Relaxed point defects in Cd3STe2 (Fdd2)

Each is one defect in a periodic cell, named by the atoms that it adds and removes. Nearby atoms may have rearranged, and its site needn't be the most stable one. Unless it was free, the lattice is the bulk crystal's, which may come from another functional.

One Cd vacancy (Cd35S12Te24), relaxed in r2SCAN+rVV10:
71
Lattice="0 0 -12.5577 13.3388 0 18.8365 0 -13.3416 -18.8365" pbc="T T T"
Te 0.019 -13.285 -29.835
S 0.006 -9.005 -23.467
Cd 2.216 -13.198 -21.915
Cd 2.033 -9.075 -21.854
S 2.309 -11.158 -20.415
Te 1.796 -7.058 -19.84
Cd 4.353 -11.074 -18.865
Cd 0.255 -11.009 -18.918
Te 0.404 -8.392 -17.819
S 4.61 -9.097 -17.253
Cd 2.458 -8.919 -15.939
Cd 1.948 -4.395 -15.86
Cd 6.622 -9.009 -15.68
Cd 6.689 -13.065 -15.551
Te 2.168 -11.089 -14.173
Te 2.217 -6.689 -14.202
S 6.679 -10.996 -14.068
Cd 4.55 -11.022 -12.65
Cd 8.785 -11.032 -12.588
Cd 4.404 -6.432 -12.489
Cd 0.074 -6.996 -12.444
S 8.844 -8.97 -11.031
S 4.421 -4.356 -10.978
Te 4.328 -8.79 -10.937
Cd 2.287 -3.914 -9.719
Cd 6.752 -8.941 -9.545
Cd 6.518 -4.382 -9.501
Cd 11.118 -13.09 -9.319
Cd 10.514 -8.917 -9.186
Cd 2.205 -0.203 -9.249
Te 6.708 -11.198 -7.872
S 11.156 -10.97 -7.878
Te 6.584 -6.679 -7.867
S 2.192 -2.321 -7.808
Cd 9.083 -11.103 -6.35
Cd 4.318 -2.327 -6.366
Cd 13.191 -10.966 -6.249
Cd 8.843 -6.429 -6.195
Cd 0.074 -2.471 -6.249
Cd 4.394 -7.021 -6.144
Te 4.439 -0.005 -4.775
Te 8.935 -8.826 -4.722
Te 4.416 -4.57 -4.706
S 8.869 -4.362 -4.712
Cd 6.789 -4.353 -3.191
Cd 11.252 -8.772 -3.129
Cd 10.855 -4.535 -3.118
Cd 6.641 -0.266 -3.055
Te 6.69 -6.664 -1.55
S 6.67 -2.344 -1.583
Te 2.246 -2.213 -1.552
Te 11.163 -11.13 -1.545
Te 11.376 -6.625 -1.401
Cd 8.752 -2.277 -0.091
Cd 9.031 -6.864 0.012
Cd 4.631 -2.343 -0.042
S 13.306 -4.473 1.493
Te 8.895 -4.513 1.59
Te 4.454 -0.042 1.604
Te 8.907 -0.007 1.586
Cd 11.348 -4.242 3.005
Cd 11.142 -0.204 3.29
Te 11.152 -6.593 4.701
S 11.128 -2.323 4.716
Te 6.704 -2.152 4.726
Cd 13.19 -2.251 6.201
Cd 9.081 -2.364 6.256
Te 8.894 -0.018 7.832
Te 13.269 -4.556 7.855
Te 11.117 -2.158 10.953
Te 13.323 -0.022 14.069
